Relaxed point defects in AgBO2 (Cc)

Each is one defect in a periodic cell, named by the atoms that it adds and removes. Nearby atoms may have rearranged, and its site needn't be the most stable one. Unless it was free, the lattice is the bulk crystal's, which may come from another functional.

Mg in place of one B atom (Ag18B17MgO36, charge -1), loosely relaxed in r2SCAN:
72
Lattice="7.173 -6.1548 -4.27 7.173 6.1548 -4.27 4.8355 -6.1548 8.76" pbc="T T T"
B 10.213 0.654 -5.908
O 10.615 1.817 -5.35
O 9.737 -0.39 -5.146
O 13.625 -1.004 -4.834
Ag 11.548 -3.106 -4.292
Ag 9.291 3.075 -4.262
Ag 15.81 -3.26 -4.095
Ag 6.963 -3.526 -4.015
B 7.487 5.583 -4.005
B 9.823 -0.58 -3.768
B 14.046 -0.935 -3.561
O 6.734 -5.808 -3.376
O 8.041 4.503 -3.368
O 5.939 -1.754 -3.274
O 10.274 -1.753 -3.293
O 5.207 0.505 -3.067
O 11.301 -5.724 -2.999
O 14.671 -1.963 -2.9
O 9.445 0.457 -2.938
Ag 4.647 -2.916 -2.057
Ag 8.999 -2.914 -2.127
Ag 6.871 3.236 -2.091
Ag 13.245 -3.212 -2.036
B 5.175 0.653 -1.682
B 11.435 -5.621 -1.617
B 9.549 0.624 -1.562
Mg 6.934 -5.606 -1.517
B 16.021 -5.505 -1.451
O 11.965 -4.517 -1.067
O 5.677 1.76 -1.11
O 9.962 1.81 -1.071
O 16.39 -4.319 -0.93
O 7.909 -4.12 -0.909
O 4.622 -0.363 -0.925
O 11.035 -6.678 -0.82
O 13.415 -0.467 -0.79
O 9.224 -0.43 -0.733
Ag 6.564 -2.861 -0.014
Ag 10.636 -3.307 0.104
Ag 15.038 -3.128 0.161
B 4.644 -0.547 0.452
B 11.199 -6.802 0.562
B 15.554 -6.731 0.704
B 9.268 -0.582 0.651
O 5.173 -1.676 0.966
O 11.723 -7.927 1.078
O 13.804 -1.752 1.147
O 15.896 -7.918 1.241
O 9.688 -1.738 1.193
O 6.736 -5.846 1.337
O 10.811 -5.743 1.355
O 8.872 0.486 1.434
O 15.125 -5.664 1.474
Ag 8.308 -3.014 2.194
Ag 3.953 -2.944 2.151
Ag 10.444 -9.076 2.33
Ag 12.402 -2.908 2.251
Ag 14.528 -9.073 2.366
B 6.684 -5.584 2.681
B 10.83 -5.542 2.734
O 7.044 -4.38 3.175
O 11.186 -4.34 3.224
O 13.289 -10.487 3.282
O 12.566 -0.461 3.38
O 10.467 -6.599 3.543
O 8.428 -0.409 3.593
Ag 5.721 -3.199 4.329
Ag 9.931 -3.176 4.504
B 6.258 -6.74 4.852
B 10.432 -6.741 4.931
O 5.905 -5.627 5.582
B 5.813 -5.501 6.966

P in place of one O atom (Ag18B18O35P, charge -1), relaxed in r2SCAN:
72
Lattice="7.173 -6.1548 -4.27 7.173 6.1548 -4.27 4.8355 -6.1548 8.76" pbc="T T T"
O 10.371 1.87 -5.839
O 9.824 -0.378 -5.174
O 14.122 -0.544 -5.058
Ag 9.352 3.058 -4.507
Ag 11.851 -3.043 -4.406
Ag 15.799 -3.231 -4.045
Ag 7.115 -3.259 -3.933
B 7.632 5.411 -3.872
B 10.144 -0.455 -3.819
O 10.913 -1.468 -3.363
O 8.241 4.34 -3.315
O 6.929 -6.025 -3.066
O 14.528 -1.829 -3.114
O 5.067 0.372 -3.008
O 9.653 0.502 -2.955
O 11.436 -5.513 -2.925
Ag 9.44 -2.786 -2.507
Ag 7.075 3.008 -2.156
Ag 5.235 -3.563 -1.842
Ag 13.123 -2.851 -1.806
B 7.147 -5.738 -1.73
B 5.191 0.538 -1.637
B 9.712 0.66 -1.566
B 16.083 -5.588 -1.472
B 11.453 -5.376 -1.525
P 7.702 -3.93 -1.42
O 5.814 1.648 -1.161
O 9.953 1.898 -1.082
O 16.426 -4.452 -0.852
O 11.75 -4.211 -0.945
O 11.107 -6.513 -0.788
O 4.697 -0.403 -0.764
O 9.503 -0.432 -0.752
Ag 9.63 -3.776 0.111
Ag 15.033 -3.21 0.277
Ag 6.64 -2.777 0.293
B 15.401 -6.886 0.602
B 7.026 -6.799 0.613
B 11.09 -6.714 0.583
B 9.505 -0.604 0.645
B 13.286 -0.599 0.576
B 4.761 -0.428 0.63
O 13.575 -1.822 1.032
O 11.531 -7.868 1.12
O 15.788 -8.034 1.198
O 9.949 -1.735 1.2
O 14.762 -5.885 1.291
O 6.757 -5.666 1.343
O 5.305 -1.484 1.272
O 10.584 -5.689 1.37
O 9.009 0.456 1.411
Ag 12.173 -2.998 2.108
Ag 3.897 -2.808 2.146
Ag 14.476 -9.157 2.438
Ag 8.378 -2.792 2.396
Ag 10.354 -9.056 2.464
B 14.869 -5.554 2.639
B 6.656 -5.449 2.716
B 10.572 -5.532 2.765
O 6.979 -4.243 3.228
O 13.197 -10.536 3.331
O 11.111 -4.423 3.295
O 6.2 -6.505 3.477
O 9.981 -6.529 3.495
O 8.447 -0.544 3.508
O 12.524 -0.513 3.53
Ag 5.605 -3.131 4.412
Ag 9.918 -3.307 4.64
B 9.981 -6.856 4.864
O 10.05 -8.138 5.192
O 5.733 -5.695 5.657
B 5.705 -5.56 7.041

P in place of one O atom (Ag18B18O35P, charge +1), loosely relaxed in r2SCAN:
72
Lattice="7.173 -6.1548 -4.27 7.173 6.1548 -4.27 4.8355 -6.1548 8.76" pbc="T T T"
B 10.146 0.65 -5.996
O 10.551 1.84 -5.509
O 14.016 -0.59 -5.109
O 9.743 -0.359 -5.148
Ag 9.233 3.036 -4.425
Ag 11.628 -3.036 -4.317
Ag 15.736 -3.267 -4.152
Ag 7.229 -3.16 -4.127
B 7.579 5.527 -3.868
B 9.977 -0.461 -3.782
B 14.099 -0.722 -3.714
O 8.038 4.367 -3.365
O 10.663 -1.52 -3.296
O 14.517 -1.887 -3.191
O 6.064 -1.731 -3.179
O 7.085 -5.794 -3.022
O 5.135 0.456 -3.037
O 11.603 -5.565 -2.87
O 9.477 0.487 -2.91
Ag 9.218 -2.666 -2.234
Ag 6.851 3.102 -2.192
Ag 4.643 -2.916 -2.149
Ag 13.194 -2.984 -1.973
B 7.194 -5.719 -1.654
B 5.097 0.667 -1.661
B 15.989 -5.587 -1.504
B 11.75 -5.528 -1.48
B 9.594 0.572 -1.522
O 5.638 1.792 -1.143
O 16.286 -4.38 -0.961
P 7.903 -4.062 -0.994
O 9.955 1.747 -0.959
O 12.141 -4.394 -0.865
O 4.498 -0.27 -0.852
O 9.342 -0.547 -0.752
O 11.448 -6.675 -0.745
Ag 10.057 -4.024 0.008
Ag 6.279 -2.919 0.109
Ag 14.914 -3.241 0.203
B 4.575 -0.464 0.526
B 11.336 -6.879 0.619
B 15.444 -6.777 0.645
B 9.37 -0.714 0.647
O 4.818 -1.716 0.961
O 11.68 -8.062 1.165
O 15.829 -7.939 1.224
O 9.784 -1.88 1.173
O 13.704 -1.792 1.15
O 6.601 -5.779 1.308
O 10.828 -5.838 1.387
O 14.969 -5.719 1.392
O 8.954 0.376 1.4
Ag 8.288 -3.041 2.086
Ag 12.177 -2.901 2.128
Ag 3.743 -2.948 2.222
Ag 10.349 -9.191 2.323
Ag 14.51 -9.09 2.375
B 6.625 -5.548 2.677
B 10.787 -5.583 2.765
O 7.008 -4.324 3.119
O 10.998 -4.324 3.179
O 13.27 -10.466 3.358
O 6.258 -6.568 3.52
O 8.366 -0.486 3.538
O 12.433 -0.388 3.532
O 10.521 -6.644 3.599
Ag 5.685 -3.25 4.344
Ag 9.817 -3.166 4.452
B 6.23 -6.742 4.9
B 10.467 -6.748 4.982
O 5.889 -5.649 5.686
B 5.752 -5.494 7.058

P in place of one O atom (Ag18B18O35P, atomic moments summing to 0.7 μB), loosely relaxed in r2SCAN:
72
Lattice="7.173 -6.1548 -4.27 7.173 6.1548 -4.27 4.8355 -6.1548 8.76" pbc="T T T"
B 10.131 0.645 -5.998
O 10.593 1.812 -5.508
O 9.696 -0.352 -5.151
O 14.037 -0.569 -5.108
Ag 11.685 -3.017 -4.361
Ag 9.284 3.039 -4.43
Ag 15.758 -3.266 -4.143
Ag 7.238 -3.176 -4.111
B 7.587 5.521 -3.868
B 9.967 -0.461 -3.789
B 14.103 -0.706 -3.711
O 8.083 4.377 -3.366
O 10.71 -1.489 -3.327
O 14.533 -1.866 -3.189
O 6.069 -1.695 -3.183
O 7.093 -5.803 -3.021
O 11.541 -5.568 -2.89
O 9.447 0.47 -2.912
Ag 9.33 -2.733 -2.256
Ag 4.702 -2.96 -2.17
Ag 6.91 3.084 -2.197
Ag 13.215 -2.992 -1.971
B 7.234 -5.707 -1.656
B 5.09 0.659 -1.667
B 15.971 -5.586 -1.496
B 11.705 -5.528 -1.501
B 9.584 0.565 -1.524
O 5.692 1.751 -1.149
P 7.951 -4.049 -1.004
O 9.964 1.734 -0.968
O 12.157 -4.422 -0.89
O 16.312 -4.401 -0.945
O 4.472 -0.27 -0.864
O 11.366 -6.663 -0.764
O 13.39 -0.436 -0.755
O 9.327 -0.545 -0.745
Ag 10.129 -3.882 0.099
Ag 6.323 -2.905 0.095
Ag 14.918 -3.251 0.207
B 4.562 -0.467 0.514
B 11.298 -6.859 0.605
B 15.419 -6.777 0.647
B 9.357 -0.69 0.654
O 4.853 -1.705 0.953
O 11.682 -8.029 1.147
O 15.82 -7.927 1.23
O 9.805 -1.826 1.208
O 13.695 -1.796 1.153
O 6.568 -5.778 1.314
O 10.795 -5.823 1.382
O 14.931 -5.719 1.388
O 8.906 0.391 1.401
Ag 8.274 -2.998 2.133
Ag 3.757 -2.936 2.219
Ag 12.203 -2.928 2.154
Ag 10.375 -9.18 2.345
Ag 14.498 -9.096 2.389
B 6.605 -5.561 2.687
B 10.761 -5.59 2.764
O 7.018 -4.363 3.151
O 11.024 -4.35 3.201
O 13.272 -10.502 3.353
O 8.329 -0.486 3.537
O 12.411 -0.413 3.528
O 10.446 -6.645 3.588
Ag 5.695 -3.236 4.338
Ag 9.814 -3.192 4.486
B 6.196 -6.758 4.896
B 10.427 -6.741 4.975
O 5.836 -5.668 5.676
O 9.921 -5.69 5.712
B 5.729 -5.515 7.052

As in place of one O atom (Ag18AsB18O35, charge -1), loosely relaxed in r2SCAN:
72
Lattice="7.173 -6.1548 -4.27 7.173 6.1548 -4.27 4.8355 -6.1548 8.76" pbc="T T T"
B 10.141 0.536 -5.913
O 10.719 1.624 -5.363
O 14.038 -0.587 -5.123
O 9.645 -0.443 -5.078
Ag 11.838 -2.904 -4.502
Ag 9.384 2.973 -4.469
Ag 15.839 -3.229 -4.085
B 7.58 5.419 -3.951
Ag 7.285 -3.273 -3.691
B 14.148 -0.676 -3.723
B 10.074 -0.471 -3.737
O 8.136 4.294 -3.454
O 11.045 -1.324 -3.352
O 14.568 -1.833 -3.182
O 6.977 -5.986 -3.093
O 11.426 -5.538 -2.892
O 9.481 0.394 -2.845
Ag 9.719 -2.825 -2.493
Ag 7.008 2.989 -2.239
Ag 4.665 -3.076 -2.11
Ag 13.237 -2.983 -1.986
B 7.207 -5.788 -1.752
B 5.005 0.652 -1.692
B 11.644 -5.497 -1.506
B 9.649 0.562 -1.469
B 16.02 -5.558 -1.404
As 8.016 -4.009 -1.212
O 5.722 1.687 -1.191
O 9.987 1.777 -0.984
O 12.181 -4.422 -0.921
O 4.392 -0.248 -0.853
O 11.283 -6.618 -0.757
O 16.379 -4.397 -0.826
O 13.384 -0.409 -0.829
O 9.447 -0.517 -0.641
Ag 6.4 -2.776 0.031
Ag 10.176 -3.708 0.12
Ag 14.917 -3.212 0.173
B 13.298 -0.596 0.545
B 4.529 -0.428 0.525
B 11.267 -6.779 0.622
B 15.397 -6.803 0.704
B 9.458 -0.634 0.756
O 4.937 -1.623 0.988
O 13.64 -1.787 1.065
O 11.654 -7.939 1.179
O 15.757 -7.977 1.268
O 6.656 -5.722 1.275
O 9.917 -1.742 1.348
O 10.826 -5.707 1.381
O 14.901 -5.764 1.469
O 8.964 0.446 1.487
Ag 3.804 -2.906 2.195
Ag 8.272 -2.934 2.15
Ag 12.249 -2.936 2.165
Ag 10.434 -9.093 2.509
Ag 14.365 -9.08 2.471
B 6.607 -5.508 2.648
B 10.678 -5.495 2.752
O 6.94 -4.297 3.135
O 12.988 -10.462 3.23
O 11.1 -4.331 3.277
O 10.073 -6.485 3.48
O 12.44 -0.477 3.457
O 8.349 -0.469 3.603
Ag 5.64 -3.195 4.377
Ag 9.807 -3.191 4.512
B 10.061 -6.716 4.859
O 10.39 -7.931 5.278
O 5.69 -5.688 5.586
O 9.723 -5.655 5.691
B 5.598 -5.516 6.967

As in place of one O atom (Ag18AsB18O35, charge +1), loosely relaxed in r2SCAN:
72
Lattice="7.173 -6.1548 -4.27 7.173 6.1548 -4.27 4.8355 -6.1548 8.76" pbc="T T T"
B 10.21 0.575 -6.016
O 10.724 1.722 -5.518
O 9.771 -0.414 -5.161
O 14.115 -0.63 -5.052
Ag 11.747 -2.974 -4.423
Ag 9.435 2.905 -4.366
Ag 15.743 -3.255 -4.125
Ag 7.207 -3.19 -4.055
B 7.603 5.335 -3.893
B 10.067 -0.464 -3.799
B 14.19 -0.705 -3.645
O 8.113 4.199 -3.389
O 10.877 -1.432 -3.314
O 6.059 -1.648 -3.216
O 6.953 -6.065 -3.062
O 14.566 -1.869 -3.095
O 9.512 0.48 -2.962
O 11.216 -5.528 -2.917
Ag 9.554 -2.8 -2.327
Ag 4.852 -3.087 -2.203
Ag 6.924 2.934 -2.209
Ag 13.195 -3.008 -1.953
B 7.13 -5.854 -1.728
B 4.989 0.611 -1.658
B 9.575 0.624 -1.577
B 15.978 -5.555 -1.498
B 11.416 -5.493 -1.537
As 7.665 -3.909 -1.392
O 5.647 1.676 -1.142
O 12.003 -4.421 -0.963
O 9.926 1.807 -1.037
O 16.38 -4.4 -0.921
O 11.006 -6.569 -0.77
O 9.254 -0.462 -0.783
O 4.362 -0.299 -0.84
Ag 10.658 -3.266 0.187
Ag 15.002 -3.214 0.184
Ag 6.326 -2.764 0.162
B 4.45 -0.412 0.544
B 15.406 -6.823 0.604
B 11.105 -6.748 0.607
B 9.226 -0.594 0.601
O 15.712 -8.03 1.133
O 11.559 -7.916 1.112
O 13.752 -1.815 1.136
O 4.951 -1.536 1.098
O 9.588 -1.768 1.168
O 6.725 -5.727 1.337
O 14.975 -5.765 1.374
O 10.71 -5.696 1.409
O 8.849 0.481 1.383
Ag 8.195 -2.976 2.153
Ag 12.443 -2.989 2.313
Ag 3.786 -2.829 2.259
Ag 10.357 -9.117 2.353
Ag 14.437 -9.133 2.413
B 6.661 -5.512 2.711
B 10.753 -5.535 2.789
O 6.939 -4.27 3.18
O 11.176 -4.36 3.308
O 13.203 -10.53 3.407
O 6.325 -6.561 3.533
O 8.353 -0.48 3.503
O 12.532 -0.527 3.525
O 10.344 -6.59 3.575
Ag 5.619 -3.155 4.395
Ag 9.827 -3.213 4.444
B 6.278 -6.752 4.91
B 10.344 -6.718 4.955
O 5.912 -5.68 5.713
O 9.782 -5.721 5.721
B 5.765 -5.569 7.087

As in place of one O atom (Ag18AsB18O35, atomic moments summing to 0.7 μB), loosely relaxed in r2SCAN:
72
Lattice="7.173 -6.1548 -4.27 7.173 6.1548 -4.27 4.8355 -6.1548 8.76" pbc="T T T"
B 10.145 0.61 -6.021
O 10.677 1.75 -5.529
O 9.693 -0.368 -5.162
O 14.142 -0.621 -5.066
Ag 11.767 -2.949 -4.452
Ag 9.363 2.974 -4.446
Ag 15.762 -3.28 -4.114
Ag 7.287 -3.162 -4.035
B 7.623 5.422 -3.876
B 10.038 -0.434 -3.81
B 14.191 -0.721 -3.659
O 10.91 -1.368 -3.372
O 8.092 4.258 -3.394
O 6.051 -1.66 -3.183
O 14.541 -1.898 -3.119
O 7.114 -5.92 -3.015
O 11.271 -5.53 -2.905
O 9.463 0.459 -2.931
Ag 9.592 -2.743 -2.363
Ag 4.768 -3.029 -2.21
Ag 6.932 2.973 -2.21
Ag 13.194 -3.045 -1.962
B 7.276 -5.792 -1.665
B 4.98 0.634 -1.674
B 15.962 -5.551 -1.492
B 11.509 -5.519 -1.524
B 9.597 0.592 -1.547
O 5.667 1.677 -1.154
As 7.961 -3.968 -1.088
O 9.956 1.778 -1.019
O 12.096 -4.473 -0.926
O 16.337 -4.394 -0.909
O 4.306 -0.247 -0.864
O 11.101 -6.623 -0.778
O 9.342 -0.5 -0.743
Ag 6.328 -2.751 0.106
Ag 10.255 -3.671 0.191
Ag 14.922 -3.223 0.184
B 4.426 -0.409 0.516
B 11.151 -6.812 0.596
B 15.372 -6.789 0.613
B 9.347 -0.616 0.653
O 4.878 -1.579 1.002
O 11.606 -7.963 1.121
O 13.663 -1.808 1.12
O 15.746 -7.959 1.173
O 9.785 -1.737 1.247
O 6.732 -5.749 1.331
O 10.688 -5.774 1.397
O 14.897 -5.736 1.368
O 8.891 0.467 1.395
Ag 12.258 -2.953 2.208
Ag 3.763 -2.877 2.201
Ag 8.24 -2.92 2.155
Ag 10.384 -9.142 2.39
Ag 14.454 -9.109 2.398
B 6.661 -5.518 2.701
B 10.719 -5.576 2.782
O 6.985 -4.293 3.168
O 11.08 -4.372 3.258
O 13.253 -10.52 3.384
O 6.264 -6.554 3.515
O 8.298 -0.465 3.507
O 12.486 -0.473 3.53
O 10.362 -6.633 3.587
Ag 5.644 -3.182 4.351
Ag 9.802 -3.207 4.476
B 6.205 -6.746 4.89
B 10.351 -6.736 4.975
O 5.853 -5.668 5.691
O 9.785 -5.712 5.706
B 5.752 -5.538 7.071

Ni in place of one B atom (Ag18B17NiO36, charge -1, atomic moments summing to 1.9 μB), relaxed in r2SCAN:
72
Lattice="7.173 -6.1548 -4.27 7.173 6.1548 -4.27 4.8355 -6.1548 8.76" pbc="T T T"
O 13.804 0.306 -7.713
B 10.205 0.657 -5.913
O 10.539 1.85 -5.384
O 9.748 -0.392 -5.141
O 13.537 -0.705 -4.981
Ag 11.446 -3.165 -4.222
Ag 15.755 -3.149 -4.162
Ag 9.243 3.059 -4.225
Ag 6.956 -3.545 -4.04
B 7.448 5.532 -4.001
B 9.802 -0.572 -3.763
B 13.946 -0.714 -3.696
O 5.989 -1.771 -3.276
O 10.208 -1.757 -3.273
O 7.962 4.459 -3.346
O 14.579 -1.787 -3.102
O 11.571 -5.756 -2.978
O 5.224 0.477 -3.049
O 9.436 0.479 -2.942
Ag 13.283 -3.059 -2.058
Ag 4.735 -2.993 -2.062
Ag 8.974 -2.96 -2.099
Ag 6.671 3.425 -1.949
Ni 6.705 -5.278 -1.683
B 5.199 0.626 -1.662
B 11.628 -5.601 -1.597
B 9.498 0.639 -1.562
B 16 -5.538 -1.462
O 12.071 -4.443 -1.071
O 5.567 1.788 -1.105
O 9.885 1.828 -1.053
O 16.366 -4.346 -0.951
O 8.015 -4.299 -0.885
O 4.796 -0.457 -0.895
O 11.242 -6.658 -0.798
O 9.169 -0.43 -0.756
Ag 6.597 -3.089 0.025
Ag 10.705 -3.275 0.084
Ag 15.03 -3.171 0.168
B 4.813 -0.636 0.483
B 11.281 -6.8 0.587
B 9.219 -0.599 0.626
B 15.562 -6.763 0.712
O 5.242 -1.812 0.989
O 11.713 -7.964 1.112
O 9.649 -1.765 1.144
O 13.823 -1.779 1.144
O 15.871 -7.96 1.243
O 6.578 -5.711 1.337
O 10.882 -5.738 1.371
O 8.823 0.455 1.425
O 15.141 -5.687 1.473
Ag 3.932 -2.971 2.173
Ag 8.32 -2.988 2.249
Ag 10.397 -9.102 2.306
Ag 12.431 -2.93 2.274
Ag 14.504 -9.095 2.387
B 6.668 -5.549 2.694
B 10.861 -5.55 2.753
O 7.09 -4.377 3.227
O 13.286 -10.531 3.304
O 11.213 -4.354 3.255
O 12.569 -0.505 3.387
O 6.299 -6.622 3.483
O 10.469 -6.608 3.551
O 8.442 -0.445 3.598
Ag 5.739 -3.204 4.35
Ag 9.93 -3.232 4.54
B 6.294 -6.759 4.855
B 10.455 -6.762 4.939
O 5.922 -5.657 5.595
B 5.816 -5.544 6.977

Ni in place of one B atom (Ag18B17NiO36, charge +1), loosely relaxed in r2SCAN:
72
Lattice="7.173 -6.1548 -4.27 7.173 6.1548 -4.27 4.8355 -6.1548 8.76" pbc="T T T"
O 13.883 0.288 -7.687
B 10.267 0.633 -5.905
O 10.607 1.831 -5.37
O 14.243 -0.563 -5.124
O 9.829 -0.423 -5.134
Ag 9.26 3.009 -4.268
Ag 11.341 -3.202 -4.214
Ag 15.711 -3.201 -4.167
Ag 7.008 -3.512 -4.07
B 7.474 5.497 -4.039
B 9.766 -0.627 -3.765
O 7.939 4.373 -3.429
O 10.026 -1.868 -3.294
O 6.017 -1.809 -3.217
O 14.501 -1.838 -3.178
O 5.378 0.493 -2.995
O 11.505 -5.676 -2.945
O 9.443 0.427 -2.936
Ag 4.705 -3.011 -2.106
Ag 13.174 -2.986 -2.06
Ag 6.706 3.386 -2.025
Ag 8.849 -2.916 -1.938
Ni 7.187 -5.202 -1.808
B 11.567 -5.537 -1.562
B 9.476 0.582 -1.557
B 5.246 0.684 -1.627
B 15.959 -5.554 -1.471
O 5.561 1.884 -1.087
O 16.321 -4.355 -0.961
O 11.972 -4.35 -1.049
O 9.843 1.77 -1.029
O 13.428 -0.478 -0.85
O 4.788 -0.37 -0.861
O 11.241 -6.606 -0.76
O 9.15 -0.495 -0.75
O 7.932 -4.152 -0.619
Ag 10.678 -3.234 0.15
Ag 14.977 -3.188 0.125
Ag 6.401 -3.043 0.134
B 6.995 -6.799 0.501
B 4.697 -0.569 0.506
B 11.261 -6.777 0.62
B 9.16 -0.635 0.636
B 15.557 -6.773 0.705
O 4.99 -1.796 0.994
O 11.623 -7.977 1.125
O 13.734 -1.824 1.063
O 15.862 -7.984 1.226
O 9.539 -1.822 1.17
O 6.599 -5.713 1.269
O 10.916 -5.714 1.428
O 8.78 0.432 1.417
O 15.177 -5.698 1.481
Ag 3.775 -2.956 2.224
Ag 10.332 -9.122 2.304
Ag 14.475 -9.106 2.333
Ag 8.19 -2.985 2.27
Ag 12.417 -2.947 2.259
B 6.59 -5.548 2.634
B 10.914 -5.54 2.807
O 13.25 -10.52 3.248
O 6.91 -4.341 3.168
O 11.22 -4.313 3.297
O 12.59 -0.509 3.363
O 10.598 -6.611 3.616
O 8.413 -0.461 3.592
Ag 5.604 -3.22 4.364
Ag 9.905 -3.197 4.492
B 6.244 -6.776 4.796
B 10.554 -6.765 5
O 5.914 -5.675 5.553
B 5.808 -5.548 6.933

Ni in place of one B atom (Ag18B17NiO36, charge -3), loosely relaxed in r2SCAN:
72
Lattice="7.173 -6.1548 -4.27 7.173 6.1548 -4.27 4.8355 -6.1548 8.76" pbc="T T T"
O 13.699 0.261 -7.552
Ag 13.692 -2.401 -5.947
B 10.206 0.623 -5.823
O 10.441 1.868 -5.392
O 9.939 -0.457 -4.997
Ag 9.161 3.118 -4.341
Ag 11.498 -3.193 -4.189
Ag 15.84 -3.095 -4.118
Ag 6.914 -3.525 -3.955
B 7.255 5.548 -4.007
B 10.051 -0.58 -3.609
O 7.79 4.394 -3.506
O 14.78 -1.689 -2.99
O 10.637 -1.647 -3.048
O 9.547 0.452 -2.836
Ag 9.018 -3.104 -2.441
Ag 13.386 -2.964 -2.036
Ag 5.195 -3.398 -1.946
Ni 7.39 -5.047 -1.81
B 5.194 0.592 -1.8
B 11.729 -5.578 -1.702
B 9.582 0.629 -1.459
B 15.964 -5.583 -1.355
O 5.459 1.814 -1.321
O 12.126 -4.407 -1.19
O 4.959 -0.506 -0.988
O 9.949 1.842 -0.984
O 11.338 -6.637 -0.898
O 13.282 -0.448 -0.859
O 16.283 -4.395 -0.842
O 7.074 -6.651 -0.725
O 9.243 -0.423 -0.645
O 8.414 -4.25 -0.537
Ag 10.537 -3.372 -0.03
Ag 6.844 -3.101 0.177
Ag 14.925 -3.225 0.377
B 4.926 -0.675 0.389
B 11.274 -6.782 0.488
B 13.149 -0.605 0.51
B 7.145 -6.722 0.61
B 9.252 -0.621 0.738
B 15.574 -6.825 0.821
O 5.276 -1.865 0.916
O 11.562 -7.974 1.036
O 13.604 -1.707 1.112
O 9.707 -1.771 1.249
O 4.538 0.39 1.183
O 10.93 -5.686 1.255
O 15.911 -8.006 1.379
O 6.75 -5.629 1.384
O 8.766 0.409 1.527
O 15.072 -5.77 1.558
Ag 3.923 -2.994 2.092
Ag 12.257 -2.9 2.186
Ag 14.418 -9.106 2.441
Ag 8.371 -2.981 2.432
Ag 10.256 -8.988 2.471
B 10.739 -5.507 2.627
B 6.668 -5.53 2.744
O 12.902 -10.44 3.012
O 11.127 -4.354 3.19
O 10.142 -6.523 3.329
O 7.109 -4.426 3.397
O 12.232 -0.419 3.351
O 8.461 -0.525 3.705
Ag 5.64 -3.243 4.377
B 9.975 -6.821 4.701
Ag 10.027 -3.271 4.697
O 9.793 -8.084 5.017
O 5.383 -5.712 5.451
O 10.015 -5.734 5.579
B 5.397 -5.506 6.837

Ni in place of one B atom (Ag18B17NiO36, charge -2, atomic moments summing to 1 μB), relaxed in r2SCAN:
72
Lattice="7.173 -6.1548 -4.27 7.173 6.1548 -4.27 4.8355 -6.1548 8.76" pbc="T T T"
O 13.604 0.222 -7.623
B 10.119 0.648 -5.897
O 10.374 1.868 -5.413
O 9.736 -0.433 -5.116
O 13.88 -0.565 -4.969
Ag 9.157 3.095 -4.258
Ag 11.471 -3.248 -4.234
Ag 15.781 -3.129 -4.134
B 7.269 5.528 -3.982
Ag 6.941 -3.595 -3.924
B 9.823 -0.622 -3.744
O 7.825 4.421 -3.408
O 10.253 -1.808 -3.273
O 14.703 -1.709 -3.021
O 9.462 0.417 -2.909
Ag 8.995 -3.004 -2.09
Ag 13.355 -2.998 -2.058
Ag 5.08 -3.415 -1.951
Ni 7.191 -5.175 -1.771
B 5.228 0.544 -1.758
B 11.655 -5.583 -1.708
Ag 6.508 3.63 -1.732
B 9.519 0.606 -1.533
B 16.002 -5.54 -1.417
O 12.059 -4.403 -1.212
O 5.545 1.726 -1.218
O 9.866 1.82 -1.057
O 4.914 -0.557 -0.973
O 11.274 -6.627 -0.885
O 16.319 -4.342 -0.91
O 13.374 -0.414 -0.775
O 9.222 -0.453 -0.703
O 8.272 -4.271 -0.625
Ag 10.682 -3.323 0.087
Ag 6.723 -3.126 0.153
Ag 15.045 -3.125 0.294
B 4.871 -0.692 0.407
B 11.27 -6.75 0.503
B 6.964 -6.768 0.616
B 9.265 -0.608 0.685
B 15.57 -6.782 0.753
O 5.251 -1.856 0.973
O 11.619 -7.924 1.059
O 9.719 -1.755 1.215
O 13.795 -1.675 1.182
O 4.446 0.375 1.182
O 15.877 -7.978 1.296
O 10.921 -5.65 1.262
O 6.679 -5.641 1.393
O 15.075 -5.724 1.49
O 8.828 0.446 1.466
Ag 3.897 -2.991 2.125
Ag 12.398 -2.866 2.243
Ag 14.471 -9.111 2.395
Ag 10.332 -9.008 2.4
Ag 8.378 -2.942 2.391
B 10.785 -5.47 2.642
B 6.673 -5.502 2.753
O 11.168 -4.307 3.189
O 13.173 -10.485 3.278
O 7.101 -4.355 3.334
O 10.239 -6.503 3.365
O 12.364 -0.434 3.396
O 8.479 -0.47 3.638
Ag 5.677 -3.178 4.365
Ag 10.002 -3.246 4.647
B 10.165 -6.819 4.733
B 6.181 -6.703 4.872
O 10.168 -8.103 5.053
O 10.069 -5.748 5.616
O 5.712 -5.621 5.589
B 5.64 -5.498 6.978
